Computed properties of CoCu2Pt2Pd4 (Imm2)

This crystal was modelled from FePt4Pd4 (I4/mmm; itself a constructed crystal) by replacing 50% of the Pt by Cu in an ordered pattern, then replacing Fe by Co.

How was it computed?
VASP relaxed the cell in PBEsol, with PBE PAW potentials (Co, Cu, Pd, Pt), a 500 eV cutoff, Gaussian smearing of 0.1 eV. That geometry also served for r2SCAN (GPAW). A copy was also relaxed with the machine-learned potential PET-OMat-S.

Computing times, on virtual CPUs of a shared Intel Xeon server
Method | k-points | One run
PBEsol (VASP) | 10×10×10 | not given
r2SCAN (GPAW) | 10×10×10 | 45 min on 8 CPUs
mBEEF (VASP) | 10×10×10 | not given
PET-OMat-S | n/a | under 1 s on 1 CPU
PBEsol+DMFT (w2dynamics) | 10×10×10 | not given
One run is the wall time to compute the 9-atom cell from scratch, at fixed geometry with those k-points, plus any analysis of its bands, orbitals and charges, which differs between methods. DMFT's k-points and times are for primitive cells, which can have fewer atoms, and one run covers its bands and all the iterations of its loop.

The spins were started parallel, and another order may lie lower.

Where are the atoms?
The crystal is orthorhombic (Imm2). Its primitive cell in JSON:
{"lattice_angstrom": [[-4.0255, 3.9991, 1.9076], [4.0255, -3.9991, 1.9076], [4.0255, 3.9991, -1.9076]], "species": ["Co", "Pd", "Pd", "Pd", "Pd", "Cu", "Cu", "Pt", "Pt"], "fractional": [[0.0057, 0.0, 0.0057], [0.9982, 0.3277, 0.3259], [0.9982, 0.6723, 0.6705], [0.3325, 0.0, 0.3325], [0.6847, 0.0, 0.6847], [0.3325, 0.3363, 0.6688], [0.3325, 0.6637, 0.9962], [0.6578, 0.6645, 0.3224], [0.6578, 0.3355, 0.9933]]}

What does the calculation predict?
Method | Formation energy (eV/atom) | Spin moment per atom (μB) | Volume per atom (Å³) | Bulk modulus (GPa)
PBEsol | −0.037 | 0.36 | 13.65 | n/a
PET-OMat-S | −0.059 | n/a | 14.28 | 173
r2SCAN | n/a | 0.35 | n/a | n/a

It has no band gap in PBEsol, and the states at the Fermi level are mainly Pd d, Co d and Pt d. Dynamical mean-field theory (PBEsol+DMFT in w2dynamics; U = 7.3 eV and J = 0.88 eV on Co d; U = 5.1 eV and J = 0.7 eV on Pd d) describes the paramagnet at 600 K. Such results depend on U and J. The paramagnet is a bad metal, in which d electrons of Co scatter too strongly to form quasiparticles, so it has no mass enhancement. It has unscreened d moments of up to 1.8 μB.

What is known of its stability?
At 0 K, PET-OMat-S finds no imaginary vibration in a supercell of 72 atoms.